Relaxed surfaces of CsOs2As2 (I4/mmm)

Miller indices refer to the conventional cell with roughly a = 4.0 Å, c = 14.9 Å. A slab's termination, or an adsorbate's site, needn't be the most stable one. Unless it was free, the lattice is the bulk crystal's, which may come from another functional.

A (001) slab (8 As, 4 Cs and 8 Os atoms), relaxed in r2SCAN:
20
Lattice="5.627 0 0 0 5.627 0 0 0 31.5914" pbc="T T F"
Cs 0 0 8.499
As 2.814 0 10.55
As 0 2.814 10.55
Os 1.408 1.408 11.997
Os 4.219 1.408 11.997
Os 1.408 4.219 11.997
Os 4.219 4.219 11.997
As 0 0 13.435
As 2.814 2.814 13.433
Cs 2.814 0 15.796
Cs 0 2.814 15.796
As 0 0 18.158
As 2.814 2.814 18.156
Os 1.406 1.406 19.594
Os 4.221 1.406 19.594
Os 1.406 4.221 19.594
Os 4.221 4.221 19.594
As 2.814 0 21.042
As 0 2.814 21.042
Cs 2.814 2.814 23.092

A (112) slab (12 As, 6 Cs and 12 Os atoms), relaxed in r2SCAN:
30
Lattice="5.627 0 0 0 8.1094 0 0 0 31.2136" pbc="T T F"
As 0 4.548 8.175
Cs 2.814 7.183 8.35
Os 1.574 3.061 9.163
Os 4.053 3.061 9.163
As 0 1.221 9.804
As 2.814 3.959 11.063
Cs 0 6.174 11.56
Os 1.402 2.048 11.666
Os 4.225 2.048 11.666
As 2.814 0.212 12.479
As 0 2.946 13.469
Os 1.412 1.107 14.29
Os 4.215 1.107 14.29
Cs 2.814 5.201 14.342
As 0 7.385 15.111
As 2.814 2 16.102
Os 1.401 0.169 16.924
Os 4.226 0.169 16.924
Cs 0 4.185 16.871
As 2.814 6.44 17.745
As 0 1.064 18.735
Os 1.412 7.338 19.547
Os 4.215 7.338 19.547
Cs 2.814 3.212 19.653
As 0 5.427 20.151
As 2.814 0.056 21.41
Os 1.24 6.324 22.05
Os 4.387 6.324 22.05
Cs 0 2.202 22.863
As 2.814 4.838 23.038

A (114) slab (24 As, 12 Cs and 24 Os atoms), relaxed in r2SCAN:
60
Lattice="9.8704 0 0 -3.2079 10.7871 0 0 0 29.9507" pbc="T T F"
Cs 1.095 0.32 7.448
As 4.496 4.286 8.89
As 2.944 9.673 8.896
Os 3.357 2.289 9.499
Os 2.435 5.31 9.479
Os 1.76 7.692 9.481
Os 0.883 10.71 9.498
As 1.019 3.256 9.603
As -0.548 8.627 9.595
Cs 7.416 2.287 10.083
Cs 5.862 7.534 10.067
As 2.416 6.589 11.547
As 3.993 1.188 11.587
Os 1.686 1.975 11.607
Os 0.893 4.665 11.615
Os 0.095 7.37 11.612
Os -0.711 10.055 11.603
As 0.177 0.049 11.835
As -1.42 5.452 11.856
Cs 5.087 4.451 12.682
Cs 3.497 9.843 12.661
As 1.616 3.411 13.599
As 0.012 8.814 13.596
Os 0.101 1.487 13.837
Os -2.307 9.598 13.84
Os -0.695 4.204 13.852
Os -1.489 6.887 13.855
As 7.666 2.283 14.098
As 6.07 7.673 14.113
Cs 4.261 1.26 14.99
Cs 2.648 6.665 14.96
As 0.84 0.252 15.838
As -0.757 5.643 15.853
Os 8.399 1.038 16.096
Os 7.605 3.721 16.099
Os 6.808 6.438 16.114
Os 6.008 9.115 16.111
As 5.294 4.514 16.351
As 3.69 9.899 16.355
Cs 1.822 3.474 17.269
Cs 0.205 8.87 17.29
As 8.33 2.473 18.095
As 6.732 7.877 18.116
Os 6.815 0.555 18.339
Os 6.017 3.26 18.335
Os 5.223 5.95 18.344
Os 4.413 8.657 18.347
As 4.493 1.337 18.404
As 2.916 6.737 18.364
Cs 1.047 0.391 19.884
Cs -0.506 5.638 19.868
As 5.89 4.67 20.348
As 4.25 10.086 20.355
Os 5.149 0.234 20.47
Os 4.475 2.616 20.472
Os 3.552 5.637 20.452
Os 2.818 8.002 20.452
As 2.413 3.639 21.061
As 0.758 9.039 21.055
Cs 5.814 7.605 22.503

A (213) slab (14 As, 7 Cs and 14 Os atoms), relaxed in r2SCAN:
35
Lattice="8.1094 0 0 0.9761 8.8434 0 0 0 27.2937" pbc="T T F"
Cs 7.378 2.116 8.081
Os 3.028 0.823 8.463
As 2.276 7.899 8.527
As 4.657 4.72 8.614
Os 3.08 3.084 9.214
Os 3.003 5.928 9.764
Cs 7.1 7.215 9.915
As 1.208 4.334 10.226
As 4.052 1.27 10.578
Os 3.069 8.649 10.69
Os 2.137 2.435 11.612
As 0.25 0.885 11.933
As 3.911 6.7 11.94
Cs 6.177 3.81 11.977
Os 2.099 5.113 12.366
Os 2.103 7.833 13.196
As 8.377 6.217 13.532
Cs 5.181 0.323 13.647
As 2.961 3.273 13.761
Os 1.126 1.657 14.098
Os 1.13 4.377 14.928
Cs 5.162 5.68 15.317
As 7.428 2.789 15.353
As 2.979 8.605 15.36
Os 1.092 7.055 15.682
Os 0.159 0.841 16.604
As 7.286 8.219 16.716
As 2.02 5.156 17.068
Cs 4.238 2.275 17.378
Os 8.336 3.561 17.529
Os 8.258 6.405 18.08
As 6.681 4.769 18.68
As 0.952 1.591 18.766
Os 8.311 8.667 18.831
Cs 3.96 7.374 19.213

A (114) slab (12 As, 6 Cs and 12 Os atoms), relaxed in r2SCAN with the first 10 atoms held:
30
Lattice="5.627 0 0 2.8135 9.461 0 0 0 29.0945" pbc="T T F"
As 5.627 0.868 12.714
Os 4.22 8.335 12.988
Os 7.034 8.335 12.988
As 2.814 6.341 13.263
Cs 2.814 2.768 14.119
As 5.627 8.655 14.975
Os 4.22 6.661 15.25
Os 7.034 6.661 15.25
As 5.627 4.667 15.525
Cs 5.627 1.094 16.381
As 5.627 3.817 8.049
Os 1.573 2.133 8.613
Os 4.054 2.133 8.613
As 5.627 0.199 8.73
Cs 2.814 6.094 8.84
Os 1.406 0.5 10.742
Os 4.221 0.5 10.742
As 2.814 2.515 10.672
As 5.627 7.966 10.998
Cs 5.627 4.497 11.777
As 2.814 7 17.244
As 2.814 3.02 17.535
Os 4.225 5.005 17.505
Os 7.029 5.005 17.505
Cs 5.627 8.931 18.799
As 5.627 5.23 19.508
Os 1.581 3.268 19.625
Os 4.046 3.268 19.625
As 5.627 1.578 20.227
Cs 2.814 6.414 21.244
